Relaxed structures: Fm-3m MgO(100) on Pnnm FeSe2(101)

4 cells of MgO(100) on 1 of FeSe2(101), with [01-1] along [010]; the film is strained by +0.7% and −2.9% in the plane and +0.8% along its normal. The learned potential PET-MAD placed the film on the substrate, for up to three pairs of terminations. DFT then relaxed up to 6 Å on each side of the interface, with the rest of the substrate held and the rest of the film rigid, and the same atoms of each slab alone.

The strained slab of Fm-3m MgO(100) alone (36 Mg and 36 O atoms), relaxed in r2SCAN+rVV10:
72
Lattice="5.745 0 0 0 5.9593 0 0 0 30.24" pbc="T T F"
O 1.447 2.279 6.645
O 4.319 2.279 6.645
O 1.447 5.258 6.645
O 4.319 5.258 6.645
Mg 0.011 0.789 6.684
Mg 2.883 0.789 6.684
Mg 0.011 3.769 6.684
Mg 2.883 3.769 6.684
O 0.011 0.789 8.785
O 2.883 0.789 8.785
Mg 1.447 2.279 8.778
Mg 4.319 2.279 8.778
O 0.011 3.769 8.785
O 2.883 3.769 8.785
Mg 1.447 5.258 8.778
Mg 4.319 5.258 8.778
Mg 0.011 0.789 10.897
Mg 2.883 0.789 10.897
O 1.447 2.279 10.896
O 4.32 2.279 10.896
Mg 0.011 3.769 10.897
Mg 2.883 3.769 10.897
O 1.447 5.258 10.896
O 4.32 5.258 10.896
O 0.011 0.789 13.011
O 2.884 0.789 13.011
Mg 1.447 2.279 13.011
Mg 4.32 2.279 13.011
O 0.011 3.769 13.011
O 2.884 3.769 13.011
Mg 1.447 5.258 13.011
Mg 4.32 5.258 13.011
Mg 0.011 0.789 15.12
Mg 2.884 0.789 15.12
O 1.447 2.279 15.12
O 4.32 2.279 15.12
Mg 0.011 3.769 15.12
Mg 2.884 3.769 15.12
O 1.447 5.258 15.12
O 4.32 5.258 15.12
O 0.011 0.789 17.23
O 2.884 0.789 17.23
Mg 1.447 2.279 17.23
Mg 4.32 2.279 17.23
O 0.011 3.769 17.23
O 2.884 3.769 17.23
Mg 1.447 5.258 17.23
Mg 4.32 5.258 17.23
Mg 0.009 0.789 19.342
Mg 2.882 0.789 19.342
O 1.446 2.279 19.324
O 4.318 2.279 19.324
Mg 0.009 3.768 19.342
Mg 2.882 3.768 19.342
O 1.446 5.258 19.324
O 4.318 5.258 19.324
O 0.008 0.789 21.428
O 2.881 0.789 21.428
Mg 1.445 2.279 21.447
Mg 4.317 2.279 21.447
O 0.008 3.768 21.428
O 2.881 3.768 21.428
Mg 1.445 5.258 21.447
Mg 4.317 5.258 21.447
Mg 0.008 0.789 23.548
Mg 2.881 0.789 23.548
Mg 0.008 3.768 23.548
Mg 2.881 3.768 23.548
O 1.445 2.279 23.561
O 4.317 2.279 23.561
O 1.445 5.258 23.561
O 4.317 5.258 23.561
